Relaxed structures from a DFT study of these cases:
- MoCl5 adsorbed on a full inhibitor layer of (dimethylamino)trimethylsilane (bound by SiMe3(NMe2) + H* → SiC3H9* + C2H7N; 3.9 per nm²) on amorphous Ta2O5 with 4.7 OH per nm²
- the reaction O-[C3H9Si]* + MoCl5 → O-MoCl4* + [C3H9Si]Cl at a full inhibitor layer of (dimethylamino)trimethylsilane (bound by SiMe3(NMe2) + H* → SiC3H9* + C2H7N; 3.9 per nm²) on amorphous Ta2O5 with 4.7 OH per nm²
- the reaction MoCl5 → MoCl4* + Cl* at a full inhibitor layer of (dimethylamino)trimethylsilane (bound by SiMe3(NMe2) + H* → SiC3H9* + C2H7N; 3.9 per nm²) on amorphous Ta2O5 with 4.7 OH per nm²
- the reaction O-H* + MoCl5 → O-MoCl4* + HCl at a full inhibitor layer of (dimethylamino)trimethylsilane (bound by SiMe3(NMe2) + H* → SiC3H9* + C2H7N; 3.9 per nm²) on amorphous Ta2O5 with 4.7 OH per nm²
- MoCl5 adsorbed on a full inhibitor layer of (dimethylamino)trimethylsilane (bound by SiMe3(NMe2) + H* → SiC3H9* + C2H7N; 3.9 per nm²), less one molecule per cell, on amorphous Ta2O5 with 4.7 OH per nm²
- the reaction MoCl5 → MoCl4* + Cl* at a full inhibitor layer of (dimethylamino)trimethylsilane (bound by SiMe3(NMe2) + H* → SiC3H9* + C2H7N; 3.9 per nm²), less one molecule per cell, on amorphous Ta2O5 with 4.7 OH per nm²
- the reaction O-H* + MoCl5 → O-MoCl4* + HCl at a full inhibitor layer of (dimethylamino)trimethylsilane (bound by SiMe3(NMe2) + H* → SiC3H9* + C2H7N; 3.9 per nm²), less one molecule per cell, on amorphous Ta2O5 with 4.7 OH per nm²
- the reaction O-[C3H9Si]* + MoCl5 → O-MoCl4* + [C3H9Si]Cl at a full inhibitor layer of (dimethylamino)trimethylsilane (bound by SiMe3(NMe2) + H* → SiC3H9* + C2H7N; 3.9 per nm²), less one molecule per cell, on amorphous Ta2O5 with 4.7 OH per nm²

They can include metastable forms and reference structures, such as a clean host or a free molecule. Learned potentials proposed many of the starting structures, and made any amorphous part.

A slab (C12Cl5H44MoO66Si4Ta24, net moment 1 μB), relaxed in r2SCAN+rVV10 with the first 49 atoms held:
156
Lattice="11.1278 0 0 -0.443 11.4116 0 0 0 32.5" pbc="T T F"
H 3.724 9.519 6
H 2.882 7.387 6.176
O 2.842 9.295 6.318
O 2.924 6.495 6.567
H 0.595 9.244 6.573
H 1.854 0.684 7.546
O 0.745 9.534 7.479
H 6.773 5.905 7.679
O 9.882 7.999 7.74
O 7.698 6.181 7.752
O 4.599 10.291 7.785
O 2.536 0.328 8.125
O 4.84 5.154 8.054
Ta 2.679 9.712 8.248
Ta 3.183 6.081 8.387
O 7.596 0.341 8.471
O 9.711 10.951 8.577
H 5.228 4.593 8.747
O 1.61 5.16 8.701
O 10.525 2.332 8.774
O 10.202 5.142 8.752
Ta 9.133 6.652 8.841
O 3.209 7.957 8.753
Ta 5.841 0.005 9.033
O 1.934 2.64 8.963
Ta 10.502 9.309 9.037
O 4.866 1.625 9.154
Ta 9.224 1.087 9.33
Ta 0.371 3.85 9.551
O 7.918 2.576 9.663
O 1.227 9.525 9.707
Ta 3.028 1.444 9.814
O 8.508 8.423 9.819
O 3.427 10.754 9.916
O -0.254 7.551 10.129
O 3.652 5.793 10.381
O 8.093 5.995 10.474
O 5.946 4.169 10.618
O 5.814 10.594 10.649
Ta 7.89 4.029 10.814
O 9.86 3.814 10.904
O 9.649 0.663 11.041
O 5.704 8.032 10.97
O 10.435 9.963 11.014
O 1.763 1.004 11.234
O 3.557 2.826 11.165
O 1.224 3.877 11.188
Ta 7.494 7.897 11.373
O 2.809 8.551 11.393
Ta 4.315 4.606 11.552
Ta 0.81 8.417 11.564
Ta 4.369 9.516 11.576
Ta -0.211 11.397 12.215
O 1.295 6.816 12.512
O 7.676 9.403 12.477
O 3.776 11.197 12.497
O -0.052 2.02 12.577
O 7.999 3.515 12.59
Ta 1.941 2.728 12.721
O 10.211 8.081 12.709
O 1.009 9.984 12.713
O 5.366 5.515 12.878
Ta 10.023 3.588 12.989
O 2.915 4.63 12.972
O 9.941 5.426 12.998
O 7.688 6.824 13.004
O 4.822 8.979 13.313
O 3.58 2.298 13.668
O 9.718 11.009 13.667
O 1.639 0.874 13.774
O 0.767 3.933 13.809
O 7.341 0.188 14.118
Ta 3.498 0.386 14.063
Ta 1.743 5.827 14.126
Ta 9.637 7.024 14.085
Ta 8.156 10.17 14.178
Ta 6.491 5.913 14.313
O 2.98 7.238 14.577
O 9.409 3.191 14.789
O 0.122 6.631 14.952
O 8.66 8.477 14.968
O 2.977 10.088 14.985
Ta 4.144 8.585 15.126
O 6.309 4.24 15.239
O 8.324 5.693 15.167
O 5.61 7.119 15.313
O 4.947 0.757 15.373
O 6.066 9.653 15.514
H 0.171 10.42 15.668
O 2.213 5.04 15.794
Ta 6.676 0.387 15.929
Ta 8.041 3.811 15.92
O 8.252 10.941 16.123
H 3.817 2.44 16.299
H 6.417 9.145 16.258
H 2.076 2.076 16.374
O 7.372 2.088 16.365
H 10.747 8.959 16.497
H 10.683 1.818 16.624
C -0.185 10.024 16.623
C 2.917 2.538 16.904
O 4.008 8.575 17.037
Si 2.58 4.33 17.224
H 4.981 4.839 17.344
H 0.631 10.124 17.341
Si 9.479 10.971 17.258
H 10.55 6.419 17.442
H 9.107 7.423 17.358
H 2.572 11.106 17.433
C 10.416 1.326 17.564
O 8.447 4.346 17.659
O 5.975 11.249 17.746
H 3.068 1.989 17.835
H 4.035 6.25 17.796
H 0.25 4.007 17.936
C 4.098 5.166 17.899
H 9.62 1.9 18.045
C 9.733 6.832 18.033
H 1.344 7.79 17.993
H 0.166 1.363 18.217
H 6.401 10.622 18.332
C 1.146 4.42 18.405
H 6.542 6.708 18.421
C 2.926 10.847 18.431
Si 3.413 9.051 18.508
H 4.227 0.073 18.643
H 8.266 9.306 18.683
H 0.918 5.423 18.761
Si 8.686 5.523 18.828
H 10.159 7.514 18.771
C 1.93 7.989 18.892
C 8.828 10.23 18.851
H 4.243 4.931 18.957
H 2.131 11.078 19.145
Cl 5.922 2.562 19.207
H 1.376 3.8 19.277
C 7.058 6.285 19.288
H 2.239 7.033 19.315
H 8.195 10.941 19.39
H 9.656 9.977 19.519
H 1.277 8.48 19.619
H 5.654 9.188 19.664
H 6.376 5.584 19.772
C 4.666 8.767 19.86
H 7.241 7.101 19.994
H 10.27 4.061 20.075
H 4.795 7.7 20.052
C 9.407 4.678 20.318
H 8.653 4.041 20.788
H 4.304 9.231 20.783
H 9.72 5.416 21.062
Mo 5.391 2.136 21.294
Cl 3.81 3.825 21.374
Cl 6.914 0.402 21.458
Cl 3.778 0.69 21.888
Cl 6.553 3.232 22.865

A slab (C12Cl5H44MoO66Si4Ta24, net moment 1 μB), relaxed in r2SCAN+rVV10 with the first 49 atoms held:
156
Lattice="11.1278 0 0 -0.443 11.4116 0 0 0 32.5" pbc="T T F"
H 3.724 9.519 6
H 2.882 7.387 6.176
O 2.842 9.295 6.318
O 2.924 6.495 6.567
H 0.595 9.244 6.573
H 1.854 0.684 7.546
O 0.745 9.534 7.479
H 6.773 5.905 7.679
O 9.882 7.999 7.74
O 7.698 6.181 7.752
O 4.599 10.291 7.785
O 2.536 0.328 8.125
O 4.84 5.154 8.054
Ta 2.679 9.712 8.248
Ta 3.183 6.081 8.387
O 7.596 0.341 8.471
O 9.711 10.951 8.577
H 5.228 4.593 8.747
O 1.61 5.16 8.701
O 10.525 2.332 8.774
O 10.202 5.142 8.752
Ta 9.133 6.652 8.841
O 3.209 7.957 8.753
Ta 5.841 0.005 9.033
O 1.934 2.64 8.963
Ta 10.502 9.309 9.037
O 4.866 1.625 9.154
Ta 9.224 1.087 9.33
Ta 0.371 3.85 9.551
O 7.918 2.576 9.663
O 1.227 9.525 9.707
Ta 3.028 1.444 9.814
O 8.508 8.423 9.819
O 3.427 10.754 9.916
O -0.254 7.551 10.129
O 3.652 5.793 10.381
O 8.093 5.995 10.474
O 5.946 4.169 10.618
O 5.814 10.594 10.649
Ta 7.89 4.029 10.814
O 9.86 3.814 10.904
O 9.649 0.663 11.041
O 5.704 8.032 10.97
O 10.435 9.963 11.014
O 1.763 1.004 11.234
O 3.557 2.826 11.165
O 1.224 3.877 11.188
Ta 7.494 7.897 11.373
O 2.809 8.551 11.393
Ta 4.318 4.607 11.549
Ta 0.811 8.416 11.558
Ta 4.374 9.52 11.613
Ta -0.194 11.403 12.199
O 1.247 6.778 12.448
O 7.721 9.41 12.446
O 3.773 11.222 12.503
O -0.056 2.028 12.567
O 7.997 3.494 12.587
Ta 1.936 2.734 12.713
O 10.215 8.096 12.738
O 1 9.982 12.719
O 2.902 4.632 12.939
O 5.358 5.51 12.892
Ta 10.017 3.582 12.995
O 9.922 5.429 12.985
O 7.672 6.83 13.007
O 4.818 9.029 13.368
O 3.57 2.329 13.677
O 9.723 11.098 13.671
O 1.644 0.885 13.756
O 0.758 3.931 13.808
Ta 3.506 0.42 14.073
Ta 1.738 5.824 14.074
Ta 9.637 7.002 14.085
Ta 8.221 10.156 14.15
O 6.736 11.325 14.159
Ta 6.46 5.959 14.328
O 2.939 7.259 14.429
O 9.409 3.224 14.801
O 0.121 6.604 14.955
O 8.625 8.468 14.953
O 2.931 10.126 15.005
O 8.3 5.706 15.169
Ta 4.028 8.582 15.171
O 6.268 4.295 15.282
O 5.573 7.202 15.281
O 4.909 0.817 15.415
O 2.35 5.027 15.699
H 0.19 10.973 15.687
Ta 7.999 3.819 15.913
Ta 6.615 0.342 15.983
H -0.208 9.287 16.034
O 5.613 9.733 16.039
H 1.623 2.036 16.088
O 8.178 10.876 16.101
O 7.378 2.056 16.247
H 3.36 2.122 16.495
C -0.153 10.288 16.465
C 2.353 2.376 16.829
H 5.94 9.286 16.829
H 10.393 1.815 17
O 3.562 8.263 17.005
H 10.914 4.099 17.113
Si 2.21 4.209 17.111
H 0.611 10.259 17.241
Si 9.396 10.858 17.251
H 7.532 7.165 17.419
H 2.461 11.018 17.413
O 8.365 4.316 17.675
C 10.078 1.195 17.844
H 2.162 1.834 17.758
H 4.544 4.448 17.772
C 0.514 4.569 17.777
H 0.299 5.636 17.791
H 5.965 6.438 17.793
O 6.518 0.055 17.918
H 0.747 7.961 17.994
C 3.599 4.769 18.218
C 6.934 6.711 18.215
H 9.184 1.646 18.277
H 3.623 5.858 18.288
H 9.046 8.663 18.337
C 2.861 10.689 18.37
H 6.952 0.65 18.539
Si 3.023 8.836 18.458
H 3.845 11.15 18.479
H 10.871 1.238 18.595
C 8.923 9.705 18.637
H 0.353 4.161 18.777
C 1.406 7.996 18.865
H 7.885 9.86 18.938
Si 7.838 5.263 18.953
H 6.762 7.472 18.98
H 3.538 4.352 19.226
H 1.573 6.971 19.201
H 2.21 11.069 19.164
H 6.034 3.617 19.396
H 9.956 6.501 19.393
H 9.562 9.881 19.508
H 5.2 8.994 19.594
H 0.883 8.527 19.665
C 4.266 8.464 19.803
H 4.486 7.401 19.915
C 6.752 4.173 20.003
C 9.282 5.856 19.96
H 9.866 5.027 20.363
H 7.359 3.453 20.557
H 6.184 4.762 20.728
H 8.901 6.437 20.806
H 3.883 8.832 20.76
Cl 8.366 0.815 20.947
Cl 5.186 0.669 21.086
Cl 7.286 9.172 21.813
Mo 6.368 11.138 22.287
Cl 4.788 10.151 23.642
Cl 7.544 0.918 24.03

A slab (C12Cl5H44MoO66Si4Ta24, net moment 1 μB), relaxed in r2SCAN+rVV10 with the first 49 atoms held:
156
Lattice="11.1278 0 0 -0.443 11.4116 0 0 0 32.5" pbc="T T F"
H 3.724 9.519 6
H 2.882 7.387 6.176
O 2.842 9.295 6.318
O 2.924 6.495 6.567
H 0.595 9.244 6.573
H 1.854 0.684 7.546
O 0.745 9.534 7.479
H 6.773 5.905 7.679
O 9.882 7.999 7.74
O 7.698 6.181 7.752
O 4.599 10.291 7.785
O 2.536 0.328 8.125
O 4.84 5.154 8.054
Ta 2.679 9.712 8.248
Ta 3.183 6.081 8.387
O 7.596 0.341 8.471
O 9.711 10.951 8.577
H 5.228 4.593 8.747
O 1.61 5.16 8.701
O 10.525 2.332 8.774
O 10.202 5.142 8.752
Ta 9.133 6.652 8.841
O 3.209 7.957 8.753
Ta 5.841 0.005 9.033
O 1.934 2.64 8.963
Ta 10.502 9.309 9.037
O 4.866 1.625 9.154
Ta 9.224 1.087 9.33
Ta 0.371 3.85 9.551
O 7.918 2.576 9.663
O 1.227 9.525 9.707
Ta 3.028 1.444 9.814
O 8.508 8.423 9.819
O 3.427 10.754 9.916
O -0.254 7.551 10.129
O 3.652 5.793 10.381
O 8.093 5.995 10.474
O 5.946 4.169 10.618
O 5.814 10.594 10.649
Ta 7.89 4.029 10.814
O 9.86 3.814 10.904
O 9.649 0.663 11.041
O 5.704 8.032 10.97
O 10.435 9.963 11.014
O 1.763 1.004 11.234
O 3.557 2.826 11.165
O 1.224 3.877 11.188
Ta 7.494 7.897 11.373
O 2.809 8.551 11.393
Ta 4.318 4.609 11.554
Ta 0.811 8.415 11.558
Ta 4.375 9.517 11.613
Ta -0.196 11.403 12.199
O 7.718 9.416 12.434
O 1.248 6.783 12.457
O 3.77 11.213 12.503
O -0.058 2.029 12.559
O 7.998 3.494 12.587
Ta 1.935 2.733 12.712
O 10.207 8.093 12.726
O 0.999 9.981 12.72
O 2.902 4.63 12.947
O 5.359 5.508 12.902
Ta 10.018 3.583 12.988
O 9.914 5.429 12.996
O 7.667 6.833 13.014
O 4.825 9.017 13.366
O 3.563 2.318 13.671
O 9.718 11.099 13.665
O 1.63 0.882 13.757
O 0.753 3.932 13.803
Ta 3.486 0.405 14.069
Ta 1.73 5.822 14.084
Ta 9.631 7.014 14.084
Ta 8.206 10.172 14.137
O 6.714 11.339 14.13
Ta 6.462 5.956 14.342
O 2.959 7.232 14.437
O 9.41 3.202 14.796
O 8.622 8.489 14.94
O 0.116 6.628 14.952
O 2.931 10.109 14.992
O 8.308 5.707 15.183
Ta 4.04 8.571 15.169
O 6.282 4.29 15.286
O 5.584 7.189 15.316
O 4.882 0.831 15.407
O 2.279 5.027 15.728
H 0.121 11.085 15.826
Ta 6.597 0.361 15.949
Ta 8.024 3.818 15.911
H -0.152 9.346 15.961
O 5.63 9.739 16.004
H 1.467 2.14 16.089
O 8.164 10.912 16.072
O 7.355 2.069 16.258
H 3.211 2.06 16.463
C -0.191 10.29 16.508
C 2.235 2.387 16.829
H 5.908 9.337 16.836
O 3.575 8.283 17.003
Si 2.244 4.221 17.153
H 0.55 10.231 17.305
Si 9.296 10.669 17.283
H 2.476 10.997 17.334
H 4.653 4.406 17.531
H 10.296 1.639 17.585
H 2.013 1.825 17.739
O 8.448 4.236 17.682
H 8.547 8.382 17.704
H -0.122 3.95 17.805
H 0.31 5.656 17.769
O 6.48 0.026 17.882
C 0.668 4.663 18.047
C 3.77 4.721 18.097
H 0.771 7.985 18.089
C 9.921 0.847 18.24
H 3.814 5.81 18.187
C 8.697 9.259 18.339
C 2.842 10.72 18.322
H 6.704 0.764 18.457
H 6.226 6.124 18.54
Si 3.063 8.875 18.461
H 3.795 11.232 18.466
H 8.986 1.19 18.684
H 6.047 2.8 18.84
H 7.75 9.503 18.826
C 1.47 8.025 18.927
H 10.65 0.713 19.045
H 3.82 4.285 19.098
H 0.805 4.644 19.131
H 9.425 8.997 19.111
H 2.124 11.086 19.062
Si 7.895 4.435 19.247
H 7.667 6.888 19.223
C 6.982 6.045 19.325
H 1.658 7.001 19.255
H 5.305 8.971 19.535
C 6.771 2.993 19.636
H 7.365 2.093 19.823
C 4.342 8.509 19.769
H 0.986 8.555 19.752
H 4.497 7.438 19.905
H 9.922 3.507 20.319
H 9.977 5.275 20.299
H 6.471 6.147 20.286
C 9.322 4.413 20.433
H 6.206 3.204 20.548
Cl 1.626 2.163 20.644
H 4.001 8.918 20.726
Cl 5.037 0.457 21.279
H 8.936 4.435 21.456
Mo 3.163 1.324 22.049
Cl 1.589 10.724 21.977
Cl 4.042 3.456 22.212
Cl 2.791 1.383 24.257

A slab (C12H44O66Si4Ta24), relaxed in r2SCAN+rVV10 with the first 49 atoms held:
150
Lattice="11.1278 0 0 -0.443 11.4116 0 0 0 27.5" pbc="T T F"
H 3.724 9.519 6
H 2.882 7.387 6.176
O 2.842 9.295 6.318
O 2.924 6.495 6.567
H 0.595 9.244 6.573
H 1.854 0.684 7.546
O 0.745 9.534 7.479
H 6.773 5.905 7.679
O 9.882 7.999 7.74
O 7.698 6.181 7.752
O 4.599 10.291 7.785
O 2.536 0.328 8.125
O 4.84 5.154 8.054
Ta 2.679 9.712 8.248
Ta 3.183 6.081 8.387
O 7.596 0.341 8.471
O 9.711 10.951 8.577
H 5.228 4.593 8.747
O 1.61 5.16 8.701
O 10.525 2.332 8.774
O 10.202 5.142 8.752
Ta 9.133 6.652 8.841
O 3.209 7.957 8.753
Ta 5.841 0.005 9.033
O 1.934 2.64 8.963
Ta 10.502 9.309 9.037
O 4.866 1.625 9.154
Ta 9.224 1.087 9.33
Ta 0.371 3.85 9.551
O 7.918 2.576 9.663
O 1.227 9.525 9.707
Ta 3.028 1.444 9.814
O 8.508 8.423 9.819
O 3.427 10.754 9.916
O -0.254 7.551 10.129
O 3.652 5.793 10.381
O 8.093 5.995 10.474
O 5.946 4.169 10.618
O 5.814 10.594 10.649
Ta 7.89 4.029 10.814
O 9.86 3.814 10.904
O 9.649 0.663 11.041
O 5.704 8.032 10.97
O 10.435 9.963 11.014
O 1.763 1.004 11.234
O 3.557 2.826 11.165
O 1.224 3.877 11.188
Ta 7.494 7.897 11.373
O 2.809 8.551 11.393
Ta 4.317 4.612 11.555
Ta 0.813 8.413 11.563
Ta 4.377 9.51 11.615
Ta -0.199 11.404 12.199
O 7.729 9.406 12.449
O -0.06 2.027 12.55
O 1.263 6.791 12.487
O 3.755 11.198 12.497
O 8 3.5 12.587
Ta 1.937 2.725 12.709
O 10.218 8.101 12.734
O 1.011 9.986 12.711
O 5.35 5.542 12.883
Ta 10.027 3.586 12.977
O 2.91 4.621 12.965
O 9.931 5.433 12.979
O 7.677 6.827 13.001
O 4.816 9.009 13.373
O 3.559 2.292 13.66
O 9.741 11.085 13.689
O 1.611 0.878 13.753
O 0.758 3.924 13.805
Ta 3.462 0.377 14.06
Ta 1.729 5.807 14.108
Ta 9.635 7.007 14.076
O 6.754 11.341 14.12
Ta 8.226 10.159 14.154
Ta 6.462 5.963 14.326
O 2.971 7.202 14.485
O 9.415 3.197 14.776
O 8.615 8.464 14.946
O 0.111 6.617 14.954
O 2.918 10.092 15.006
O 6.271 4.284 15.234
O 8.304 5.696 15.157
Ta 4.042 8.563 15.185
O 5.599 7.193 15.322
O 4.893 0.799 15.353
O 2.221 5.022 15.782
Ta 6.596 0.353 15.931
Ta 8.011 3.802 15.871
H 0.137 10.532 15.907
H 1.57 2.084 16.032
O 5.639 9.74 15.999
O 8.147 10.876 16.111
O 7.357 2.059 16.225
H 3.341 2.031 16.285
H 10.648 8.973 16.47
C 2.385 2.318 16.722
H 5.955 9.318 16.807
C -0.318 10.012 16.755
H 10.43 1.766 16.904
O 3.63 8.302 17.035
Si 2.403 4.128 17.142
H 4.845 4.408 17.275
H 9.016 7.394 17.292
H 10.472 6.412 17.422
H 2.264 10.926 17.421
Si 9.272 10.86 17.355
H 2.241 1.727 17.629
O 8.439 4.269 17.621
H 0.408 10.011 17.569
C 10.115 1.213 17.793
O 6.429 0.104 17.867
H 0.046 4.061 17.871
C 4.009 4.607 17.95
C 9.629 6.813 17.985
H 9.27 1.742 18.239
H 4.018 5.675 18.182
H 6.428 6.584 18.204
C 0.987 4.384 18.323
C 2.811 10.731 18.341
H 3.721 11.331 18.317
H 6.722 0.818 18.439
H 1.063 7.775 18.412
H 10.943 1.245 18.507
Si 3.241 8.93 18.517
H 8.04 9.073 18.582
H 0.873 5.407 18.673
H 10.017 7.501 18.738
Si 8.585 5.491 18.758
H 4.172 4.049 18.876
C 8.567 9.99 18.851
C 6.903 6.185 19.105
H 1.16 3.747 19.197
C 1.811 7.941 19.187
H 2.197 11.068 19.183
H 5.581 9.238 19.313
H 7.867 10.624 19.396
H 6.225 5.449 19.541
H 2.15 6.967 19.546
H 9.378 9.714 19.532
C 4.67 8.78 19.702
H 7.003 7.009 19.816
H 4.878 7.743 19.966
H 1.33 8.456 20.023
H 10.213 4.226 20.152
C 9.261 4.73 20.312
H 4.412 9.314 20.622
H 8.55 4.003 20.713
H 9.409 5.501 21.073

A slab (C12H44O66Si4Ta24), relaxed in r2SCAN+rVV10 with the first 49 atoms held:
150
Lattice="11.1278 0 0 -0.443 11.4116 0 0 0 27.5" pbc="T T F"
H 3.724 9.519 6
H 2.882 7.387 6.176
O 2.842 9.295 6.318
O 2.924 6.495 6.567
H 0.595 9.244 6.573
H 1.854 0.684 7.546
O 0.745 9.534 7.479
H 6.773 5.905 7.679
O 9.882 7.999 7.74
O 7.698 6.181 7.752
O 4.599 10.291 7.785
O 2.536 0.328 8.125
O 4.84 5.154 8.054
Ta 2.679 9.712 8.248
Ta 3.183 6.081 8.387
O 7.596 0.341 8.471
O 9.711 10.951 8.577
H 5.228 4.593 8.747
O 1.61 5.16 8.701
O 10.525 2.332 8.774
O 10.202 5.142 8.752
Ta 9.133 6.652 8.841
O 3.209 7.957 8.753
Ta 5.841 0.005 9.033
O 1.934 2.64 8.963
Ta 10.502 9.309 9.037
O 4.866 1.625 9.154
Ta 9.224 1.087 9.33
Ta 0.371 3.85 9.551
O 7.918 2.576 9.663
O 1.227 9.525 9.707
Ta 3.028 1.444 9.814
O 8.508 8.423 9.819
O 3.427 10.754 9.916
O -0.254 7.551 10.129
O 3.652 5.793 10.381
O 8.093 5.995 10.474
O 5.946 4.169 10.618
O 5.814 10.594 10.649
Ta 7.89 4.029 10.814
O 9.86 3.814 10.904
O 9.649 0.663 11.041
O 5.704 8.032 10.97
O 10.435 9.963 11.014
O 1.763 1.004 11.234
O 3.557 2.826 11.165
O 1.224 3.877 11.188
Ta 7.494 7.897 11.373
O 2.809 8.551 11.393
Ta 4.318 4.607 11.548
Ta 0.812 8.415 11.559
Ta 4.374 9.519 11.615
Ta -0.197 11.403 12.199
O 1.255 6.779 12.454
O 7.726 9.405 12.45
O 3.765 11.216 12.502
O -0.06 2.028 12.561
O 7.996 3.498 12.588
Ta 1.934 2.732 12.71
O 10.222 8.096 12.743
O 1.003 9.983 12.717
O 2.904 4.629 12.941
O 5.356 5.517 12.888
Ta 10.018 3.583 12.993
O 9.924 5.429 12.987
O 7.678 6.83 13.008
O 4.814 9.027 13.371
O 3.561 2.319 13.674
O 9.722 11.096 13.671
O 1.63 0.882 13.754
O 0.756 3.929 13.809
Ta 3.487 0.408 14.07
Ta 1.745 5.82 14.078
Ta 9.643 7.002 14.089
O 6.722 11.309 14.147
Ta 8.222 10.156 14.157
Ta 6.461 5.961 14.323
O 2.942 7.253 14.447
O 9.407 3.212 14.797
O 0.125 6.6 14.959
O 8.639 8.473 14.961
O 2.927 10.121 15.015
O 8.304 5.703 15.168
Ta 4.034 8.581 15.18
O 6.266 4.297 15.273
O 5.579 7.205 15.279
O 4.893 0.825 15.4
O 2.354 5.011 15.701
H 0.138 11.125 15.762
Ta 7.999 3.819 15.902
Ta 6.6 0.352 15.961
H 1.541 2.023 16.022
H -0.169 9.408 16.026
O 5.617 9.738 16.04
O 8.171 10.897 16.096
O 7.36 2.06 16.246
H 3.271 2.055 16.472
C -0.165 10.389 16.508
C 2.262 2.331 16.785
H 10.885 4.121 16.929
H 5.89 9.331 16.871
O 3.588 8.262 17.017
Si 2.153 4.164 17.089
H 10.26 1.848 17.269
H 0.603 10.366 17.281
Si 9.344 10.842 17.292
H 7.406 7.088 17.447
H 2.57 11.019 17.469
H 2.034 1.78 17.701
O 8.373 4.292 17.665
C 0.433 4.53 17.683
H 0.229 5.597 17.75
H 4.465 4.332 17.826
H 5.885 6.279 17.822
O 6.489 0.053 17.899
H 0.737 7.961 17.872
C 9.95 1.133 18.035
C 6.838 6.602 18.245
H 8.918 8.581 18.181
C 3.516 4.669 18.253
H 3.565 5.755 18.346
C 2.87 10.649 18.449
H 6.794 0.757 18.477
H 9.032 1.509 18.491
Si 3.002 8.79 18.471
H 0.185 4.058 18.635
C 8.857 9.593 18.583
H 3.841 11.093 18.675
H 10.729 1.126 18.803
C 1.355 7.963 18.773
H 7.84 9.765 18.94
Si 7.824 5.201 18.961
H 6.627 7.352 19.008
H 1.495 6.926 19.086
H 3.415 4.233 19.25
H 2.145 11.007 19.186
H 6.038 3.542 19.412
H 9.906 6.502 19.356
H 9.535 9.649 19.44
H 0.803 8.475 19.565
H 5.118 8.863 19.762
C 9.261 5.848 19.945
H 4.361 7.268 19.938
C 4.165 8.338 19.864
C 6.809 4.037 20.005
H 9.877 5.042 20.348
H 7.447 3.27 20.452
H 6.307 4.566 20.819
H 8.879 6.432 20.788
H 3.717 8.663 20.808
